Relaxed structures from a DFT study of atomic I adsorbed on Ru/Si-terminated CsCl-type RuSi(110)

They can include metastable forms and reference structures, such as a clean host or a free molecule. Learned potentials proposed many of the starting structures, and made any amorphous part.

A slab (IRu32Si32), relaxed in rev-vdW-DF2 with the first 32 atoms held:
65
Lattice="10.1525 0 0 -3.3842 9.5719 0 0 0 22.5" pbc="T T F"
Ru 0.846 1.196 6
Si 3.384 1.196 6
Ru 5.922 1.196 6
Si 8.46 1.196 6
Si 0 3.59 6
Ru 2.538 3.59 6
Si 5.076 3.59 6
Ru 7.614 3.59 6
Ru -0.846 5.982 6
Si 1.692 5.982 6
Ru 4.23 5.982 6
Si 6.768 5.982 6
Si -1.692 8.375 6
Ru 0.846 8.375 6
Si 3.384 8.375 6
Ru 5.922 8.375 6
Si 0 0 8.072
Ru 2.538 0 8.072
Si 5.076 0 8.072
Ru 7.614 0 8.072
Ru -0.846 2.393 8.072
Si 1.692 2.393 8.072
Ru 4.23 2.393 8.072
Si 6.768 2.393 8.072
Si -1.692 4.786 8.072
Ru 0.846 4.786 8.072
Si 3.384 4.786 8.072
Ru 5.922 4.786 8.072
Ru -2.538 7.179 8.072
Si 0 7.179 8.072
Ru 2.538 7.179 8.072
Si 5.076 7.179 8.072
Ru 0.861 1.19 10.105
Ru 5.917 1.198 10.089
Ru 2.542 3.585 10.089
Ru 7.61 3.594 10.088
Ru -0.862 5.99 10.105
Ru 4.235 5.981 10.089
Ru 0.834 8.388 10.105
Ru 5.934 8.363 10.105
Si 3.391 1.207 10.196
Si 8.449 1.204 10.183
Si 0 3.59 10.177
Si 5.076 3.589 10.175
Si 1.703 5.975 10.183
Si 6.761 5.972 10.196
Si -1.693 8.376 10.195
Si 3.384 8.375 10.178
Ru -0.85 2.417 12.125
Ru 4.237 2.403 12.129
Ru 0.848 4.764 12.125
Ru 5.914 4.775 12.129
Ru 2.559 7.183 12.125
Ru 4.207 9.567 12.125
Si 10.091 0.044 12.194
Si 0.06 7.136 12.195
Ru -2.516 7.213 12.183
Ru -0.872 9.54 12.183
Si 1.692 2.38 12.279
Si 6.777 2.386 12.269
Si -1.694 4.801 12.277
Si 3.373 4.793 12.27
Si 5.089 7.182 12.279
Si 1.677 9.567 12.278
I -1.677 8.364 14.634
